Relaxed surfaces of IrPt (P4/nmm)

Miller indices refer to the conventional cell with roughly a = 2.7 Å, c = 15.6 Å. A slab's termination, or an adsorbate's site, needn't be the most stable one. Unless it was free, the lattice is the bulk crystal's, which may come from another functional.

A (104) slab (16 Ir and 16 Pt atoms), relaxed in r2SCAN:
32
Lattice="2.7404 0 0 0 19.1472 0 0 0 21.1924" pbc="T T F"
Pt 0.685 3.567 7.14
Pt 2.055 6.02 7.193
Pt 0.685 8.478 7.214
Pt 2.055 10.954 7.223
Ir 2.055 1.167 7.284
Ir 0.685 13.315 7.323
Ir 2.055 15.635 7.339
Ir 0.685 18.002 7.341
Pt 0.685 2.01 9.451
Pt 2.055 4.441 9.454
Pt 0.685 6.885 9.489
Pt 2.055 9.341 9.503
Ir 0.685 11.717 9.529
Ir 2.055 14.038 9.505
Ir 0.685 16.411 9.516
Ir 2.055 18.751 9.474
Pt 0.685 0.393 11.689
Pt 2.055 2.849 11.703
Pt 0.685 5.293 11.739
Pt 2.055 7.724 11.741
Ir 0.685 10.131 11.718
Ir 2.055 12.47 11.677
Ir 0.685 14.844 11.688
Ir 2.055 17.165 11.664
Ir 0.685 8.568 13.909
Ir 2.055 10.879 13.852
Ir 0.685 13.247 13.853
Ir 2.055 15.566 13.869
Pt 2.055 1.256 13.979
Pt 0.685 3.714 14
Pt 0.685 17.928 13.969
Pt 2.055 6.168 14.052

A (104) slab with H2O added as an adsorbate (2 H, 48 Ir, 1 O and 48 Pt atoms), relaxed in r2SCAN with the first 48 atoms held:
99
Lattice="8.2212 0 0 0 19.1472 0 0 0 21.1924" pbc="T T F"
Pt 0.685 3.567 5.89
Pt 3.425 3.567 5.89
Pt 6.166 3.567 5.89
Pt 2.055 6.02 5.943
Pt 4.796 6.02 5.943
Pt 7.536 6.02 5.943
Ir 2.055 1.167 6.034
Ir 4.796 1.167 6.034
Ir 7.536 1.167 6.034
Pt 0.685 8.478 5.964
Pt 3.425 8.478 5.964
Pt 6.166 8.478 5.964
Pt 2.055 10.954 5.973
Pt 4.796 10.954 5.973
Pt 7.536 10.954 5.973
Ir 0.685 13.315 6.073
Ir 3.425 13.315 6.073
Ir 6.166 13.315 6.073
Ir 2.055 15.635 6.089
Ir 4.796 15.635 6.089
Ir 7.536 15.635 6.089
Ir 0.685 18.002 6.091
Ir 3.425 18.002 6.091
Ir 6.166 18.002 6.091
Pt 0.685 2.01 8.201
Pt 3.425 2.01 8.201
Pt 6.166 2.01 8.201
Pt 2.055 4.441 8.204
Pt 4.796 4.441 8.204
Pt 7.536 4.441 8.204
Pt 0.685 6.885 8.239
Pt 3.425 6.885 8.239
Pt 6.166 6.885 8.239
Ir 2.055 18.751 8.224
Ir 4.796 18.751 8.224
Ir 7.536 18.751 8.224
Pt 2.055 9.341 8.253
Pt 4.796 9.341 8.253
Pt 7.536 9.341 8.253
Ir 0.685 11.717 8.279
Ir 3.425 11.717 8.279
Ir 6.166 11.717 8.279
Ir 2.055 14.038 8.255
Ir 4.796 14.038 8.255
Ir 7.536 14.038 8.255
Ir 0.685 16.411 8.266
Ir 3.425 16.411 8.266
Ir 6.166 16.411 8.266
Pt 0.685 0.39 10.438
Pt 3.425 0.391 10.437
Pt 6.166 0.391 10.437
Pt 2.054 2.848 10.45
Pt 7.537 2.848 10.45
Ir 2.055 12.467 10.425
Ir 4.796 12.467 10.426
Ir 7.537 12.467 10.425
Ir 0.685 14.839 10.437
Ir 3.426 14.841 10.435
Ir 6.166 14.841 10.435
Ir 2.055 17.163 10.415
Ir 4.796 17.164 10.417
Ir 7.536 17.163 10.415
Pt 4.796 2.848 10.451
Pt 0.685 5.295 10.49
Pt 3.424 5.293 10.483
Pt 6.168 5.293 10.483
Pt 2.049 7.731 10.513
Pt 4.796 7.717 10.476
Pt 7.543 7.731 10.513
Ir 0.685 10.122 10.489
Ir 3.423 10.128 10.464
Ir 6.168 10.128 10.464
Ir 3.453 8.57 12.65
Ir 6.138 8.57 12.65
Ir 2.066 10.891 12.599
Ir 4.796 10.882 12.601
Ir 7.525 10.891 12.599
Ir 0.685 13.244 12.603
Ir 3.423 13.247 12.601
Ir 6.169 13.247 12.601
Ir 2.057 15.566 12.618
Ir 4.796 15.563 12.618
Ir 7.534 15.566 12.618
Pt 4.796 1.25 12.731
Pt 2.056 1.253 12.731
Pt 7.535 1.253 12.731
Pt 3.426 3.703 12.749
Pt 6.165 3.703 12.749
Ir 0.685 8.54 12.727
Pt 0.685 17.926 12.72
Pt 3.424 17.928 12.72
Pt 6.167 17.928 12.72
Pt 0.685 3.697 12.753
Pt 2.06 6.137 12.804
Pt 7.531 6.137 12.804
Pt 4.796 6.155 12.798
O 0.685 8.487 14.958
H 1.456 7.93 15.148
H 8.135 7.93 15.148

A (104) slab with NH3 added as an adsorbate (3 H, 48 Ir, 1 N and 48 Pt atoms), relaxed in r2SCAN with the first 48 atoms held:
100
Lattice="8.2212 0 0 0 19.1472 0 0 0 21.1924" pbc="T T F"
Pt 0.685 3.567 5.89
Pt 3.425 3.567 5.89
Pt 6.166 3.567 5.89
Pt 2.055 6.02 5.943
Pt 4.796 6.02 5.943
Pt 7.536 6.02 5.943
Ir 2.055 1.167 6.034
Ir 4.796 1.167 6.034
Ir 7.536 1.167 6.034
Pt 0.685 8.478 5.964
Pt 3.425 8.478 5.964
Pt 6.166 8.478 5.964
Pt 2.055 10.954 5.973
Pt 4.796 10.954 5.973
Pt 7.536 10.954 5.973
Ir 0.685 13.315 6.073
Ir 3.425 13.315 6.073
Ir 6.166 13.315 6.073
Ir 2.055 15.635 6.089
Ir 4.796 15.635 6.089
Ir 7.536 15.635 6.089
Ir 0.685 18.002 6.091
Ir 3.425 18.002 6.091
Ir 6.166 18.002 6.091
Pt 0.685 2.01 8.201
Pt 3.425 2.01 8.201
Pt 6.166 2.01 8.201
Pt 2.055 4.441 8.204
Pt 4.796 4.441 8.204
Pt 7.536 4.441 8.204
Pt 0.685 6.885 8.239
Pt 3.425 6.885 8.239
Pt 6.166 6.885 8.239
Ir 2.055 18.751 8.224
Ir 4.796 18.751 8.224
Ir 7.536 18.751 8.224
Pt 2.055 9.341 8.253
Pt 4.796 9.341 8.253
Pt 7.536 9.341 8.253
Ir 0.685 11.717 8.279
Ir 3.425 11.717 8.279
Ir 6.166 11.717 8.279
Ir 2.055 14.038 8.255
Ir 4.796 14.038 8.255
Ir 7.536 14.038 8.255
Ir 0.685 16.411 8.266
Ir 3.425 16.411 8.266
Ir 6.166 16.411 8.266
Pt 0.685 0.39 10.438
Pt 3.425 0.391 10.437
Pt 6.166 0.391 10.437
Pt 2.055 2.848 10.448
Pt 7.537 2.848 10.448
Ir 2.054 12.467 10.426
Ir 4.796 12.468 10.426
Ir 7.537 12.467 10.426
Ir 0.685 14.838 10.439
Ir 3.426 14.843 10.435
Ir 6.165 14.843 10.435
Ir 2.055 17.164 10.415
Ir 4.796 17.165 10.417
Ir 7.536 17.164 10.415
Pt 4.796 2.848 10.45
Pt 0.685 5.299 10.486
Pt 3.422 5.298 10.481
Pt 6.169 5.298 10.481
Pt 2.041 7.742 10.525
Pt 4.796 7.721 10.479
Pt 7.55 7.742 10.525
Ir 0.685 10.128 10.484
Ir 3.422 10.131 10.463
Ir 6.169 10.131 10.463
Ir 3.449 8.574 12.648
Ir 6.142 8.574 12.648
Ir 2.068 10.898 12.599
Ir 4.796 10.882 12.602
Ir 7.523 10.898 12.599
Ir 0.685 13.247 12.603
Ir 3.421 13.249 12.602
Ir 6.17 13.249 12.602
Ir 2.058 15.569 12.619
Ir 4.796 15.563 12.618
Ir 7.533 15.569 12.619
Pt 4.796 1.249 12.73
Pt 2.056 1.255 12.731
Pt 7.536 1.255 12.731
Pt 0.685 3.698 12.749
Pt 3.426 3.701 12.746
Pt 6.165 3.701 12.746
Pt 0.685 17.927 12.72
Pt 3.424 17.93 12.721
Pt 6.167 17.93 12.721
Pt 2.061 6.137 12.798
Pt 7.531 6.137 12.798
Pt 4.796 6.154 12.794
Ir 0.685 8.534 12.797
N 0.685 8.585 14.907
H 0.685 9.542 15.247
H 1.511 8.106 15.254
H 8.081 8.106 15.254

A (104) slab with NH3 added as an adsorbate (3 H, 48 Ir, 1 N and 48 Pt atoms), relaxed in r2SCAN with the first 48 atoms held:
100
Lattice="8.2212 0 0 0 19.1472 0 0 0 21.1924" pbc="T T F"
Pt 0.685 3.567 5.89
Pt 3.425 3.567 5.89
Pt 6.166 3.567 5.89
Pt 2.055 6.02 5.943
Pt 4.796 6.02 5.943
Pt 7.536 6.02 5.943
Ir 2.055 1.167 6.034
Ir 4.796 1.167 6.034
Ir 7.536 1.167 6.034
Pt 0.685 8.478 5.964
Pt 3.425 8.478 5.964
Pt 6.166 8.478 5.964
Pt 2.055 10.954 5.973
Pt 4.796 10.954 5.973
Pt 7.536 10.954 5.973
Ir 0.685 13.315 6.073
Ir 3.425 13.315 6.073
Ir 6.166 13.315 6.073
Ir 2.055 15.635 6.089
Ir 4.796 15.635 6.089
Ir 7.536 15.635 6.089
Ir 0.685 18.002 6.091
Ir 3.425 18.002 6.091
Ir 6.166 18.002 6.091
Pt 0.685 2.01 8.201
Pt 3.425 2.01 8.201
Pt 6.166 2.01 8.201
Pt 2.055 4.441 8.204
Pt 4.796 4.441 8.204
Pt 7.536 4.441 8.204
Pt 0.685 6.885 8.239
Pt 3.425 6.885 8.239
Pt 6.166 6.885 8.239
Ir 2.055 18.751 8.224
Ir 4.796 18.751 8.224
Ir 7.536 18.751 8.224
Pt 2.055 9.341 8.253
Pt 4.796 9.341 8.253
Pt 7.536 9.341 8.253
Ir 0.685 11.717 8.279
Ir 3.425 11.717 8.279
Ir 6.166 11.717 8.279
Ir 2.055 14.038 8.255
Ir 4.796 14.038 8.255
Ir 7.536 14.038 8.255
Ir 0.685 16.411 8.266
Ir 3.425 16.411 8.266
Ir 6.166 16.411 8.266
Pt 0.684 0.389 10.437
Pt 3.426 0.39 10.433
Pt 6.164 0.39 10.434
Pt 4.795 2.847 10.44
Ir 2.055 12.469 10.426
Ir 4.796 12.466 10.427
Ir 7.537 12.468 10.426
Ir 0.685 14.839 10.436
Ir 3.426 14.838 10.437
Ir 6.165 14.838 10.437
Ir 2.055 17.162 10.414
Ir 4.795 17.16 10.414
Ir 7.536 17.161 10.414
Pt 7.539 2.85 10.478
Pt 2.05 2.85 10.478
Pt 0.685 5.261 10.528
Pt 3.426 5.294 10.494
Pt 6.166 5.294 10.494
Pt 2.053 7.718 10.482
Pt 4.796 7.724 10.492
Pt 7.539 7.718 10.483
Ir 0.685 10.128 10.468
Ir 3.425 10.129 10.468
Ir 6.167 10.129 10.468
Ir 2.058 10.882 12.601
Ir 4.796 10.878 12.602
Ir 7.535 10.882 12.601
Ir 0.685 13.246 12.603
Ir 3.425 13.244 12.603
Ir 6.167 13.244 12.603
Ir 2.056 15.56 12.619
Ir 4.796 15.566 12.618
Ir 7.536 15.56 12.619
Pt 2.061 1.22 12.724
Pt 7.527 1.221 12.725
Pt 4.794 1.253 12.733
Pt 3.444 3.707 12.749
Pt 6.143 3.707 12.749
Ir 0.686 8.576 12.657
Ir 3.421 8.571 12.656
Ir 6.171 8.571 12.656
Pt 0.685 17.918 12.723
Pt 3.426 17.922 12.72
Pt 6.164 17.922 12.72
Pt 2.066 6.193 12.803
Pt 4.795 6.172 12.811
Pt 7.524 6.193 12.803
Pt 0.683 3.726 12.852
N 0.684 3.626 14.96
H 0.882 2.678 15.261
H 7.996 3.91 15.309
H 1.398 4.252 15.319
